Relaxed point defects in TbCuTeS (P21/c)

Each is one defect in a periodic cell, named by the atoms that it adds and removes. Nearby atoms may have rearranged, and its site needn't be the most stable one. Unless it was free, the lattice is the bulk crystal's, which may come from another functional.

S in place of one Tb atom (Cu12S13Tb11Te12, charge -4, atomic moments summing to 0.7 μB), loosely relaxed in r2SCAN:
48
Lattice="-6.3051 7.4484 -0.3066 7.0607 0 -7.0627 -5.5495 -7.4484 -7.6759" pbc="T T T"
Te 2.102 -4.617 -12.678
Tb -0.893 -3.586 -12.705
Cu -5.696 1.134 -11.671
S -2.475 -1.853 -11.184
S -1.571 -5.744 -11.085
Cu -4.62 -1.165 -11.136
S -1.434 1.837 -11.126
Cu 1.705 -1.081 -10.78
Te -6.183 -2.8 -9.71
Tb -3.181 -3.855 -9.585
Te 0.295 -2.81 -9.561
Tb -2.999 3.541 -9.594
Tb -1.435 -0.121 -9.305
Te -4.539 0.802 -9.341
Te 1.68 0.82 -8.968
Tb -8.122 -0.142 -8.825
Cu -5.77 2.669 -8.132
Cu -6.033 -4.831 -8.023
S -9.272 -2.374 -7.772
S -1.686 -5.061 -7.653
Cu 0.314 2.567 -7.652
S -2.888 -1.962 -7.568
S -1.884 2.021 -7.476
Cu -5.054 -2.629 -7.293
S 3.443 -2.013 -7.247
Cu 1.254 -2.537 -7.125
S 4.401 1.927 -7.141
Cu 1.072 4.842 -6.984
S -9.681 0.197 -6.816
Te -6.406 -0.789 -6.106
Te -0.182 -0.831 -5.855
Tb -3.454 0.163 -5.937
Te -0.305 6.592 -5.706
Te -4.935 2.916 -5.649
Tb -1.748 -3.548 -5.479
Tb 2.94 0.094 -5.436
Tb -1.746 3.913 -5.428
Te 1.291 2.837 -5.255
Cu -6.358 1.169 -4.338
Cu -0.142 1.117 -4.039
S -3.189 -1.684 -3.882
S -2.328 1.698 -3.814
S -3.342 5.696 -3.749
Cu 0.768 -1.202 -3.473
Te -6.884 4.541 -2.37
Tb -3.822 3.479 -2.184
Tb -2.064 -0.158 -1.743
Te 0.851 0.812 -1.694

Te in place of one Tb atom (Cu12S12Tb11Te13, charge +1), relaxed in r2SCAN:
48
Lattice="-6.3051 7.4484 -0.3066 7.0607 0 -7.0627 -5.5495 -7.4484 -7.6759" pbc="T T T"
Tb -1.174 -3.533 -12.899
Te 2.068 -4.448 -12.659
Cu -5.701 1.185 -11.662
S -1.567 -5.72 -11.17
S -2.512 -1.801 -11.187
S -1.482 1.78 -11.226
Cu -4.691 -1.162 -11.092
Cu 1.599 -1.232 -10.79
Te -6.135 -2.885 -9.796
Tb -2.996 3.555 -9.551
Tb -3.076 -3.85 -9.536
Tb -7.676 -0.193 -9.461
Te 0.19 -2.893 -9.39
Te -4.577 0.808 -9.331
Te -4.639 -6.609 -9.218
Tb -1.386 -0.176 -9.243
Te 1.678 0.759 -8.989
Cu -6.065 -4.788 -8.005
S -9.232 -2.089 -7.955
Cu -5.846 2.603 -7.992
S -8.072 2.114 -7.822
Cu 0.322 2.551 -7.706
S -2.88 -1.966 -7.517
S -1.871 1.975 -7.51
Cu -5.11 -2.514 -7.396
S 3.451 -2.001 -7.181
S 4.382 1.984 -7.231
Cu 1.191 4.823 -7.106
Cu 1.26 -2.568 -7.009
Te -9.97 0.526 -6.53
Te -6.549 -0.876 -6.067
Tb -3.461 0.15 -5.893
Te -0.094 6.683 -5.846
Te -0.123 -0.81 -5.717
Tb 2.856 0.171 -5.567
Te -4.914 2.9 -5.539
Tb -1.707 3.86 -5.457
Tb -1.629 -3.497 -5.445
Te 1.316 2.89 -5.3
Cu -6.38 1.112 -4.318
Cu -0.078 1.158 -3.991
S -3.25 -1.727 -3.862
S -3.242 5.74 -3.874
S -2.252 1.689 -3.817
Cu 0.86 -1.144 -3.315
Te -6.898 4.516 -2.417
Tb -3.846 3.5 -2.249
Tb -2.115 -0.182 -1.788

Te in place of one Tb atom (Cu12S12Tb11Te13, charge -1), relaxed in r2SCAN:
48
Lattice="-6.3051 7.4484 -0.3066 7.0607 0 -7.0627 -5.5495 -7.4484 -7.6759" pbc="T T T"
Tb -1.143 -3.548 -12.946
Te -3.641 0.375 -12.901
Te 1.948 -4.302 -12.775
Cu -5.574 1.245 -11.416
S -1.459 -5.803 -11.19
S -2.341 -1.893 -11.084
S -1.569 1.734 -11.134
Cu 1.622 -1.173 -10.805
Cu -4.377 -0.984 -10.804
Te -6.04 -2.83 -9.962
Tb -2.978 -3.961 -9.496
Tb -2.978 3.531 -9.501
Te 0.315 -2.909 -9.401
Te -4.613 -6.623 -9.312
Tb -7.739 -0.175 -9.313
Tb -1.293 -0.2 -9.176
Te -4.596 0.839 -8.978
Te 1.72 0.757 -9.011
Cu -6.027 -4.744 -8.114
S -9.228 -2.112 -7.984
Cu -6.012 2.674 -7.894
S -8.156 2.048 -7.762
Cu 0.354 2.535 -7.761
Cu -5.048 -2.396 -7.587
S -2.809 -2.019 -7.528
S -1.819 1.998 -7.467
S 4.408 2.004 -7.291
S 3.43 -2.025 -7.195
Cu 1.212 4.761 -7.178
Cu 1.249 -2.58 -6.99
Te -0.35 6.575 -6.292
Te -6.522 -0.906 -6.1
Tb -3.445 0.12 -5.915
Te -0.164 -0.808 -5.794
Tb 2.845 0.142 -5.569
Te -4.942 2.879 -5.504
Tb -1.67 -3.589 -5.438
Tb -1.707 3.85 -5.425
Te 1.348 2.901 -5.339
Cu -6.445 1.097 -4.346
Cu -0.031 1.153 -4.01
S -3.245 -1.749 -3.879
S -2.24 1.682 -3.854
S -3.26 5.742 -3.862
Cu 0.835 -1.162 -3.402
Te -6.889 4.495 -2.516
Tb -3.861 3.514 -2.272
Tb -2.069 -0.166 -1.848

Te in place of one Tb atom (Cu12S12Tb11Te13, charge -3), loosely relaxed in r2SCAN:
48
Lattice="-6.3051 7.4484 -0.3066 7.0607 0 -7.0627 -5.5495 -7.4484 -7.6759" pbc="T T T"
Tb -1.227 -3.524 -12.993
Te 1.37 -4.244 -11.514
Cu -5.861 0.874 -11.41
S -2.433 -1.906 -11.168
S -1.497 1.803 -11.193
S -1.695 -5.838 -11.129
Cu -4.527 -1.149 -11.107
Cu 1.672 -1.182 -10.783
Te -6.115 -2.887 -9.907
Tb -3.04 -3.97 -9.503
Tb -2.934 3.544 -9.531
Tb -7.763 -0.248 -9.346
Tb -1.44 -0.092 -9.309
Te 0.251 -2.719 -9.154
Te -4.503 0.674 -9.135
Te 1.713 0.792 -9.025
Cu -6.072 -4.845 -8.248
S -9.287 -2.1 -7.984
S -7.775 2.049 -7.983
Cu -5.607 2.619 -7.989
Cu 0.326 2.549 -7.741
S -2.797 -2.004 -7.593
S -1.853 1.982 -7.473
Cu -4.965 -2.706 -7.444
S 3.535 -2.016 -7.233
S 4.428 1.934 -7.238
Cu 1.119 4.863 -7.063
Cu 1.399 -2.621 -6.873
Te -4.267 -5.18 -6.514
Te -6.43 -0.958 -6.165
Tb -3.458 0.078 -5.959
Te -0.115 -0.851 -5.863
Te -0.189 6.649 -5.721
Tb -1.66 -3.665 -5.608
Tb 2.922 0.069 -5.54
Te -4.912 2.838 -5.486
Te 1.348 2.842 -5.367
Tb -1.648 3.909 -5.446
Cu -6.433 1.045 -4.375
Cu -0.057 1.086 -4.101
S -3.185 -1.742 -3.923
S -2.236 1.661 -3.871
S -3.283 5.656 -3.863
Cu 0.824 -1.243 -3.491
Te -6.875 4.52 -2.411
Tb -3.808 3.494 -2.25
Tb -2.034 -0.179 -1.852
Te 0.908 0.709 -1.763

Te in place of one Tb atom (Cu12S12Tb11Te13, charge -2, atomic moments summing to 0.8 μB), loosely relaxed in r2SCAN:
48
Lattice="-6.3051 7.4484 -0.3066 7.0607 0 -7.0627 -5.5495 -7.4484 -7.6759" pbc="T T T"
Tb -1.243 -3.51 -13.012
Te 1.352 -4.113 -11.474
Cu -5.787 0.927 -11.497
S -1.639 -5.825 -11.154
S -2.421 -1.893 -11.17
S -1.514 1.797 -11.204
Cu -4.525 -1.156 -11.127
Cu 1.666 -1.197 -10.78
Te -6.104 -2.884 -9.906
Tb -3.043 -3.953 -9.532
Tb -2.896 3.545 -9.508
Tb -7.747 -0.237 -9.367
Tb -1.443 -0.089 -9.311
Te -4.527 0.697 -9.195
Te 0.225 -2.695 -9.104
Te 1.702 0.788 -9.035
Cu -6.099 -4.829 -8.252
S -9.27 -2.088 -7.991
S -7.848 2.061 -7.968
Cu -5.674 2.597 -7.991
Cu 0.326 2.544 -7.739
S -2.82 -2.022 -7.569
S -1.855 1.962 -7.465
Cu -4.966 -2.757 -7.392
S 3.54 -2.025 -7.216
S 4.413 1.933 -7.241
Cu 1.158 4.849 -7.062
Cu 1.418 -2.657 -6.857
Te -4.333 -5.25 -6.523
Te -6.426 -0.942 -6.192
Te -0.091 -0.855 -5.86
Tb -3.444 0.083 -5.937
Te -0.189 6.62 -5.743
Tb -1.614 -3.651 -5.575
Tb 2.933 0.068 -5.54
Te -4.922 2.816 -5.491
Te 1.352 2.839 -5.364
Tb -1.65 3.896 -5.437
Cu -6.458 1.009 -4.38
Cu -0.06 1.083 -4.097
S -3.168 -1.739 -3.916
S -2.234 1.657 -3.863
S -3.279 5.656 -3.864
Cu 0.829 -1.239 -3.484
Te -6.861 4.519 -2.408
Tb -3.815 3.491 -2.247
Tb -2.037 -0.19 -1.842
Te 0.922 0.727 -1.758

Te in place of one Cu atom (Cu11S12Tb12Te13, charge +1), loosely relaxed in r2SCAN:
48
Lattice="-6.3051 7.4484 -0.3066 7.0607 0 -7.0627 -5.5495 -7.4484 -7.6759" pbc="T T T"
Cu 0.905 -6.015 -14.359
Te -5.651 -0.809 -13.425
Tb -2.582 0.184 -13.254
Tb -1.034 -3.578 -12.857
Te 2.118 -4.658 -12.19
Cu -5.796 1.103 -11.535
S -2.393 -1.66 -11.259
S -1.629 -5.704 -11.173
S -1.424 1.74 -11.216
Cu -4.502 -0.939 -11.073
Cu 1.633 -1.142 -10.798
Te -6.125 -2.73 -10.305
Tb -3.023 3.581 -9.551
Tb -3.039 -3.736 -9.52
Te 0.227 -2.868 -9.464
Tb -7.704 -0.108 -9.497
Te -4.613 -6.473 -9.279
Tb -1.245 -0.132 -9.192
Te -4.608 0.825 -9.171
Te 1.721 0.807 -9.004
Cu -6.004 2.642 -8.005
S -9.168 -1.991 -7.895
S -8.205 2.075 -7.788
Cu 0.365 2.611 -7.706
Te -5.612 -3.439 -7.616
S -2.681 -1.88 -7.567
S -1.831 2.034 -7.541
S 3.369 -1.946 -7.247
S 4.275 1.933 -7.188
Cu 1.249 4.891 -7.086
Cu 1.16 -2.515 -7.045
Te -6.363 -0.811 -6.129
Tb -3.357 0.186 -5.947
Te -0.182 -0.712 -5.721
Tb 2.754 0.196 -5.585
Te -4.93 2.946 -5.611
Tb -1.622 -3.479 -5.494
Tb -1.8 3.918 -5.534
Te 1.311 2.953 -5.312
Cu -6.306 1.198 -4.326
S -3.247 -1.724 -3.928
Cu -0.122 1.27 -3.944
S -3.348 5.794 -3.877
S -2.317 1.778 -3.834
Cu 0.787 -1.073 -3.317
Te -6.913 4.604 -2.381
Tb -3.897 3.597 -2.255
Tb -2.218 -0.137 -1.9

Tb in place of one S atom (Cu12S11Tb13Te12, charge +1), loosely relaxed in r2SCAN:
48
Lattice="-6.3051 7.4484 -0.3066 7.0607 0 -7.0627 -5.5495 -7.4484 -7.6759" pbc="T T T"
Tb -2.962 -0.017 -13.127
Tb -0.893 -3.59 -12.852
Te 2.067 -4.569 -12.555
Cu -5.645 1.086 -11.661
S -1.393 1.875 -11.463
S -1.562 -5.791 -11.298
S -2.522 -1.758 -11.214
Cu -4.746 -1.171 -10.875
Cu 1.656 -1.092 -10.905
Tb -3.175 -3.978 -9.856
Te -6.207 -2.98 -9.739
Tb -3.066 3.557 -9.733
Te 0.296 -2.817 -9.535
Tb -7.8 -0.318 -9.522
Tb -1.282 -0.078 -9.379
Cu -0.518 -5.2 -9.26
Te -4.598 0.831 -9.211
Te 1.748 0.884 -9.149
Te 0.231 4.591 -8.948
Te -4.304 -6.571 -8.668
Cu -6.067 -4.872 -7.936
S -9.218 -2.116 -7.726
S -2.835 -2.397 -7.578
S -1.932 2.018 -7.648
Cu 0.319 2.382 -7.593
Cu -5.083 -2.649 -7.365
S 3.379 -2.022 -7.314
S 4.384 1.94 -7.175
Cu 1.171 -2.65 -7.108
Tb -7.709 2.759 -7.073
Cu 1.276 4.706 -6.648
Te -0.122 -0.559 -6.496
Te -6.475 -0.731 -6.236
Tb -3.381 0.079 -6.075
Te -4.912 2.941 -5.698
Tb 2.776 0.095 -5.606
Te -0.29 6.527 -5.618
Tb -1.777 3.812 -5.538
Te 1.163 2.726 -5.051
Tb -0.712 -2.496 -4.435
Cu -6.301 1.189 -4.43
Cu -0.36 0.655 -4.182
S -3.201 -1.653 -3.916
S -2.355 1.675 -3.918
S -3.483 5.699 -3.892
Cu 0.85 -0.886 -2.788
Tb -3.774 3.525 -2.19
Tb -2.063 -0.123 -1.82

Tb in place of one S atom (Cu12S11Tb13Te12, charge +3, atomic moments summing to 1.2 μB), relaxed in r2SCAN:
48
Lattice="-6.3051 7.4484 -0.3066 7.0607 0 -7.0627 -5.5495 -7.4484 -7.6759" pbc="T T T"
Tb -2.844 0.089 -13.305
Tb -1.038 -3.588 -12.91
Te 2.076 -4.541 -12.72
Cu -5.651 1.147 -11.742
S -2.577 -1.774 -11.337
S -1.653 1.641 -11.265
Cu -4.801 -1.291 -11.184
S -1.535 -5.747 -11.141
Cu 1.33 -1.24 -10.829
Te -6.209 -2.986 -9.817
Tb -3.203 -3.844 -9.697
Tb -7.861 -0.416 -9.711
Tb -3.185 3.464 -9.718
Te 0.064 -3.046 -9.485
Te -4.593 0.642 -9.446
Te -4.523 -6.624 -9.177
Tb -1.47 -0.231 -9.246
Te 1.522 0.751 -8.982
Cu -6.079 -4.918 -8.011
S -9.303 -2.077 -7.885
Cu 1.145 -1.517 -7.685
Tb -6.337 2.165 -7.745
Cu 0.236 2.575 -7.703
S -2.964 -2.091 -7.533
S -1.934 1.941 -7.474
Cu -5.184 -2.62 -7.428
S 3.295 -2.107 -7.224
S 4.355 1.934 -7.211
Cu -3.755 3.178 -7.042
Cu 1.112 4.825 -7.042
Te -6.532 -0.688 -6.309
Tb -3.417 0.199 -5.843
Te -0.27 6.642 -5.85
Te -0.302 -0.851 -5.658
Tb 2.84 0.083 -5.539
Te 1.365 2.819 -5.324
Tb -1.535 3.884 -5.3
Tb -2.019 -3.363 -5.191
Te -5.261 3.028 -5.129
Cu -6.535 1.001 -4.339
Cu -0.094 1.156 -3.963
S -3.377 5.594 -3.94
S -3.506 -1.628 -3.786
S -2.305 1.692 -3.77
Cu 0.796 -1.123 -3.283
Te -6.99 4.54 -2.381
Tb -3.929 3.454 -2.188
Tb -2.138 -0.212 -1.758

Tb in place of one S atom (Cu12S11Tb13Te12, charge +5), loosely relaxed in r2SCAN:
48
Lattice="-6.3051 7.4484 -0.3066 7.0607 0 -7.0627 -5.5495 -7.4484 -7.6759" pbc="T T T"
Tb -2.919 -0.13 -13.247
Tb -0.963 -3.591 -12.986
Te 1.96 -4.555 -12.541
Cu -5.604 1.01 -11.656
S -1.454 1.868 -11.554
S -1.47 -5.782 -11.252
S -2.526 -1.687 -11.28
Cu -4.781 -1.285 -11.041
Cu 1.516 -1.186 -10.82
Tb -3.25 -3.911 -10.181
Te -6.164 -3.038 -9.77
Tb -7.614 -0.357 -9.7
Tb -3.181 3.522 -9.672
Te 0.025 -2.958 -9.41
Tb -1.319 -0.104 -9.329
Te -4.632 0.747 -9.248
Te 0.247 4.754 -9.121
Te 1.674 0.773 -9.025
Te -4.187 -6.549 -8.905
Cu -5.761 2.682 -8.021
Cu -5.927 -4.919 -7.932
S -9.194 -2.102 -7.893
S -2.881 -2.188 -7.68
S -1.865 1.977 -7.662
Cu 0.325 2.486 -7.694
Cu -5.1 -2.602 -7.38
S 3.341 -2.06 -7.335
S 4.501 1.925 -7.272
Cu 1.126 -2.445 -7.009
Tb -2.594 -4.636 -6.943
Cu 1.267 4.823 -6.842
Te -6.534 -0.777 -6.194
Tb -3.386 0.072 -6.007
Te -0.091 -0.591 -5.701
Te -4.853 2.819 -5.669
Te -0.279 6.554 -5.739
Tb 2.952 0.109 -5.63
Tb -1.767 3.822 -5.593
Te 1.388 2.8 -5.315
Tb -7.286 4.327 -4.81
Cu -6.349 1.14 -4.367
S -3.33 -1.769 -3.955
S -2.238 1.692 -3.88
S -3.309 5.637 -3.937
Cu -0.015 1.314 -3.731
Cu 0.911 -1.009 -3.225
Tb -3.772 3.478 -2.234
Tb -2.353 -0.177 -1.921

Tb in place of one S atom (Cu12S11Tb13Te12, charge -1, atomic moments summing to 1.3 μB), loosely relaxed in r2SCAN:
48
Lattice="-6.3051 7.4484 -0.3066 7.0607 0 -7.0627 -5.5495 -7.4484 -7.6759" pbc="T T T"
Tb -2.669 0.096 -13.331
Tb -0.962 -3.609 -12.85
Te 2.194 -4.539 -12.729
Cu -5.589 1.132 -11.819
S -2.516 -1.758 -11.302
S -1.501 -5.808 -11.229
Cu -4.73 -1.243 -11.192
S -1.54 1.637 -11.205
Cu 1.5 -1.069 -10.685
Te 0.231 -3.118 -9.84
Te -6.124 -2.959 -9.834
Tb -3.081 -3.909 -9.666
Tb -7.728 -0.333 -9.67
Te -4.536 0.712 -9.493
Tb -3.128 3.477 -9.486
Tb -1.361 -0.233 -9.191
Te -4.448 -6.662 -9.101
Te 1.657 0.709 -8.74
Cu -5.969 -4.879 -8.021
S -9.181 -2.093 -7.877
Cu -1.152 -3.136 -7.755
Tb -6.337 1.956 -7.585
Cu 0.279 2.564 -7.633
S -2.974 -1.885 -7.531
S -1.91 1.926 -7.456
Cu -5.146 -2.616 -7.435
S 3.278 -2.133 -7.167
S 4.462 1.958 -7.192
Cu 1.244 4.793 -7.024
Cu 1.078 -2.744 -6.82
Te -6.417 -0.759 -6.117
Te -0.215 6.582 -5.887
Tb -3.327 0.144 -5.702
Te -0.168 -0.803 -5.613
Tb 2.841 0.067 -5.564
Tb -1.678 3.829 -5.454
Te 1.372 2.849 -5.252
Te -4.851 2.862 -5.22
Tb -1.771 -3.405 -5.101
Cu -6.403 1.161 -4.179
S -3.292 5.602 -3.904
Cu 0.04 1.12 -3.836
S -3.367 -1.671 -3.688
S -2.156 1.681 -3.69
Cu 0.875 -1.167 -3.239
Te -6.896 4.506 -2.35
Tb -3.832 3.435 -2.187
Tb -2.062 -0.212 -1.703

Tb in place of one S atom (Cu12S11Tb13Te12, charge -3), loosely relaxed in r2SCAN:
48
Lattice="-6.3051 7.4484 -0.3066 7.0607 0 -7.0627 -5.5495 -7.4484 -7.6759" pbc="T T T"
Tb -3.003 -0.006 -13.375
Tb -1.13 -3.631 -12.83
Te 2.093 -4.624 -12.698
Cu -5.68 1.011 -11.736
S -2.637 -1.641 -11.307
S -1.434 1.833 -11.345
S -1.512 -5.797 -11.216
Cu 1.417 -0.693 -11.079
Cu -4.648 -0.88 -10.629
Te 0.211 -2.822 -9.956
Te -6.086 -2.924 -9.925
Tb -2.964 -3.873 -9.716
Tb -7.675 -0.182 -9.492
Tb -3.121 3.614 -9.548
Tb -1.287 -0.124 -9.424
Te -4.412 -6.64 -9.181
Te -4.82 1.096 -8.911
Te 1.778 0.583 -8.621
Cu -5.958 -4.886 -8.075
Cu -0.707 -4.229 -8.009
S -9.317 -2.078 -7.868
Cu 0.397 2.541 -7.806
S -2.775 -1.878 -7.737
Cu -4.771 -2.818 -7.573
S -1.797 1.959 -7.546
S 4.493 1.985 -7.194
S 3.177 -2.2 -7.149
Cu 1.103 4.791 -7.102
Cu 0.949 -2.957 -6.794
Te -6.404 -1.289 -6.461
Tb -6.69 1.475 -6.407
Te -0.345 6.59 -5.975
Tb -3.241 0.16 -5.872
Te -0.147 -0.868 -5.668
Tb -2.095 -3.289 -5.525
Tb 2.867 0.06 -5.536
Tb -1.668 3.816 -5.415
Te 1.373 2.863 -5.294
Te -4.608 2.903 -5.135
Cu 0.091 1.09 -3.896
S -3.458 -1.608 -3.8
S -3.21 5.696 -3.819
S -2.087 1.629 -3.706
Cu -6.28 1.695 -3.588
Cu 0.903 -1.199 -3.286
Te -6.949 4.528 -2.44
Tb -3.75 3.479 -2.163
Tb -2.152 -0.202 -1.715

Tb in place of one S atom (Cu12S11Tb13Te12, charge +2, atomic moments summing to 0.6 μB), loosely relaxed in r2SCAN:
48
Lattice="-6.3051 7.4484 -0.3066 7.0607 0 -7.0627 -5.5495 -7.4484 -7.6759" pbc="T T T"
Tb -2.799 0.136 -13.238
Tb -1.028 -3.573 -12.947
Te 2.144 -4.467 -12.693
Cu -5.561 1.145 -11.842
S -1.535 -5.771 -11.45
S -2.497 -1.737 -11.236
S -1.577 1.725 -11.173
Cu -4.73 -1.208 -11.126
Cu 1.462 -1.1 -10.659
Te -6.164 -2.91 -9.799
Tb -7.831 -0.337 -9.698
Cu -0.539 -5.138 -9.634
Tb -3.104 -3.842 -9.578
Tb -3.071 3.54 -9.464
Te -4.618 0.774 -9.381
Te -4.479 -6.599 -9.169
Te 0.23 -2.85 -9.16
Tb -1.394 -0.138 -9.153
Te 1.663 0.797 -8.864
Cu -5.974 -4.842 -7.994
S -9.234 -1.997 -7.873
Cu 0.263 2.584 -7.667
S -2.923 -2.016 -7.487
S -1.929 1.978 -7.451
Cu -5.148 -2.528 -7.415
Tb -6.401 1.978 -7.373
S 3.357 -2.077 -7.175
S 4.443 2.012 -7.248
Cu 1.199 4.86 -7.046
Cu 1.16 -2.695 -6.773
Te -6.488 -0.735 -6.041
Te -0.222 6.631 -5.85
Tb -3.321 0.148 -5.762
Te -0.214 -0.777 -5.686
Tb 2.799 0.116 -5.673
Tb -1.65 3.893 -5.431
Te 1.345 2.906 -5.299
Te -4.855 2.973 -5.206
Tb -1.883 -3.324 -5.118
Cu -6.434 1.203 -4.181
S -3.342 5.692 -3.974
Cu 0.009 1.178 -3.911
S -3.415 -1.639 -3.708
S -2.187 1.704 -3.747
Cu 0.806 -1.118 -3.277
Te -6.931 4.552 -2.37
Tb -3.83 3.514 -2.209
Tb -2.041 -0.152 -1.729

Tb in place of one S atom (Cu12S11Tb13Te12, charge +4, atomic moments summing to 0.6 μB), relaxed in r2SCAN:
48
Lattice="-6.3051 7.4484 -0.3066 7.0607 0 -7.0627 -5.5495 -7.4484 -7.6759" pbc="T T T"
Tb -2.831 0.089 -13.311
Tb -1.044 -3.593 -12.921
Te 2.077 -4.548 -12.714
Cu -5.655 1.16 -11.716
S -2.561 -1.773 -11.329
S -1.633 1.661 -11.28
Cu -4.793 -1.298 -11.178
S -1.54 -5.74 -11.131
Cu 1.348 -1.285 -10.787
Te -6.213 -2.97 -9.805
Tb -3.104 3.48 -9.762
Tb -3.224 -3.86 -9.723
Tb -7.909 -0.43 -9.738
Te 0.101 -3.089 -9.4
Te -4.578 0.652 -9.412
Te -4.546 -6.631 -9.172
Tb -1.46 -0.245 -9.249
Te 1.519 0.764 -8.984
Cu -6.087 -4.917 -8.008
S -9.309 -2.078 -7.892
Cu 1.149 -1.474 -7.678
Tb -6.4 2.045 -7.71
Cu 0.219 2.591 -7.698
S -2.967 -2.098 -7.569
S -1.957 1.954 -7.497
Cu -5.181 -2.626 -7.42
S 3.297 -2.098 -7.237
S 4.352 1.927 -7.214
Cu -3.7 3.24 -6.981
Cu 1.11 4.834 -7.04
Te -6.539 -0.732 -6.272
Tb -3.411 0.193 -5.86
Te -0.262 6.666 -5.829
Te -0.316 -0.828 -5.664
Tb 2.85 0.091 -5.545
Tb -2.036 -3.334 -5.279
Te 1.372 2.82 -5.328
Te -5.325 3.034 -5.183
Tb -1.48 3.911 -5.241
Cu -6.519 0.966 -4.326
Cu -0.104 1.17 -3.964
S -3.405 5.575 -3.965
S -3.487 -1.64 -3.804
S -2.323 1.705 -3.789
Cu 0.78 -1.104 -3.292
Te -6.988 4.537 -2.387
Tb -3.936 3.45 -2.187
Tb -2.125 -0.203 -1.775

Tb in place of one S atom (Cu12S11Tb13Te12, charge -2, atomic moments summing to 0.6 μB), relaxed in r2SCAN:
48
Lattice="-6.3051 7.4484 -0.3066 7.0607 0 -7.0627 -5.5495 -7.4484 -7.6759" pbc="T T T"
Tb -2.583 0.111 -13.351
Tb -0.986 -3.598 -12.847
Te 2.196 -4.549 -12.728
Cu -5.579 1.127 -11.808
S -2.51 -1.762 -11.286
S -1.493 -5.811 -11.221
Cu -4.716 -1.228 -11.181
S -1.546 1.641 -11.185
Cu 1.543 -1.028 -10.679
Te 0.252 -3.094 -9.87
Te -6.117 -2.97 -9.84
Tb -7.735 -0.351 -9.688
Tb -3.064 -3.932 -9.639
Te -4.538 0.709 -9.462
Tb -3.12 3.486 -9.503
Tb -1.361 -0.225 -9.171
Te -4.484 -6.675 -9.12
Te 1.662 0.709 -8.694
Cu -5.984 -4.874 -8.013
S -9.174 -2.096 -7.891
Cu -1.124 -3.097 -7.776
Tb -6.35 1.973 -7.601
Cu 0.286 2.575 -7.62
S -2.979 -1.899 -7.524
S -1.912 1.943 -7.455
Cu -5.165 -2.614 -7.429
S 3.285 -2.135 -7.162
S 4.45 1.957 -7.184
Cu 1.257 4.788 -7.023
Cu 1.091 -2.754 -6.81
Te -6.434 -0.748 -6.135
Te -0.198 6.572 -5.879
Tb -3.368 0.14 -5.707
Te -0.177 -0.791 -5.648
Tb 2.837 0.069 -5.568
Tb -1.666 3.822 -5.45
Te -4.875 2.847 -5.21
Te 1.368 2.858 -5.22
Tb -1.775 -3.415 -5.125
Cu -6.421 1.144 -4.174
S -3.304 5.589 -3.919
Cu 0.019 1.096 -3.847
S -3.342 -1.676 -3.691
S -2.177 1.676 -3.695
Cu 0.859 -1.186 -3.278
Te -6.901 4.511 -2.354
Tb -3.837 3.436 -2.186
Tb -2.079 -0.209 -1.695

Tb in place of one Te atom (Cu12S12Tb13Te11, charge +1), loosely relaxed in r2SCAN:
48
Lattice="-6.3051 7.4484 -0.3066 7.0607 0 -7.0627 -5.5495 -7.4484 -7.6759" pbc="T T T"
Tb -2.826 0.178 -13.379
Tb -1.171 -3.599 -12.923
Tb 2.229 -3.77 -12.044
Cu 0.685 -6.106 -11.882
S -1.689 1.892 -11.374
S -2.575 -1.667 -11.285
S -1.544 -5.763 -11.213
Cu -4.805 -1.119 -11.185
Cu 1.61 -1.033 -10.7
Te -6.134 -2.894 -9.924
Te -4.604 1.011 -9.703
Tb -3.109 -3.919 -9.579
Te 0.219 -2.933 -9.57
Tb -7.622 -0.177 -9.55
Tb -1.427 -0.143 -9.253
Te -4.671 -6.561 -9.159
Tb -2.858 3.579 -9.24
Te 1.64 0.853 -9.002
Cu -5.952 2.516 -8.097
S -9.199 -1.981 -7.899
S -8.166 1.979 -7.809
Cu 0.27 2.6 -7.677
Cu -5.203 -2.853 -7.532
S -2.946 -2.142 -7.473
S -1.857 1.875 -7.408
S 4.404 1.972 -7.22
Cu -5.953 -5.215 -7.127
Cu 1.17 -2.638 -7.108
S 3.351 -1.975 -7.123
Cu 1.238 4.845 -7.121
Te -6.377 -0.962 -6.055
Te -0.239 6.585 -5.949
Te -0.13 -0.794 -5.774
Tb -3.333 0.023 -5.796
Te -4.867 2.765 -5.695
Tb -1.337 -3.566 -5.536
Tb 2.834 0.189 -5.533
Tb -1.717 3.904 -5.361
Te 1.311 2.903 -5.301
Cu -6.524 1.174 -4.366
Cu -0.084 1.202 -3.914
S -3.269 -1.847 -3.801
S -2.288 1.652 -3.774
S -3.335 5.723 -3.849
Cu 0.802 -1.074 -3.314
Te -6.856 4.501 -2.449
Tb -3.79 3.543 -2.186
Tb -2.091 -0.17 -1.721

Tb in place of one Te atom (Cu12S12Tb13Te11, charge +3), relaxed in r2SCAN:
48
Lattice="-6.3051 7.4484 -0.3066 7.0607 0 -7.0627 -5.5495 -7.4484 -7.6759" pbc="T T T"
Tb -2.803 0.225 -13.437
Tb -1.378 -3.541 -13.031
Cu 0.64 -6.257 -11.825
Tb 1.954 -3.75 -11.741
S -1.642 1.855 -11.396
S -1.515 -5.702 -11.269
S -2.603 -1.643 -11.332
Cu -4.816 -1.122 -11.152
Cu 1.59 -1.016 -10.644
Te -6.115 -2.864 -9.794
Te -4.574 1.11 -9.752
Tb -3.082 -3.873 -9.625
Tb -7.657 -0.134 -9.608
Te 0.143 -2.861 -9.454
Tb -1.459 -0.151 -9.305
Te -4.659 -6.51 -9.173
Tb -2.572 3.547 -9.154
Te 1.649 0.862 -8.973
Cu -5.947 2.497 -8.079
S -9.218 -1.918 -7.967
S -8.156 1.972 -7.856
Cu 0.229 2.624 -7.688
S -2.887 -2.07 -7.541
Cu -5.07 -2.763 -7.448
S -1.849 1.818 -7.35
S 4.419 1.991 -7.233
Cu 1.199 -2.636 -7.07
S 3.364 -1.969 -7.147
Cu 1.267 4.839 -7.073
Cu -5.957 -5.214 -7.044
Te -6.389 -1.063 -6
Te -0.228 6.621 -5.997
Tb -3.32 0.01 -5.764
Te -0.125 -0.816 -5.706
Te -4.88 2.758 -5.699
Tb -1.408 -3.597 -5.608
Tb 2.822 0.192 -5.565
Te 1.24 2.906 -5.288
Tb -1.731 3.91 -5.343
Cu -6.475 1.184 -4.355
Cu -0.12 1.186 -3.904
S -3.292 5.72 -3.88
S -3.314 -1.946 -3.841
S -2.3 1.668 -3.763
Cu 0.876 -1.032 -3.299
Te -6.787 4.536 -2.428
Tb -3.782 3.539 -2.208
Tb -2.078 -0.151 -1.729
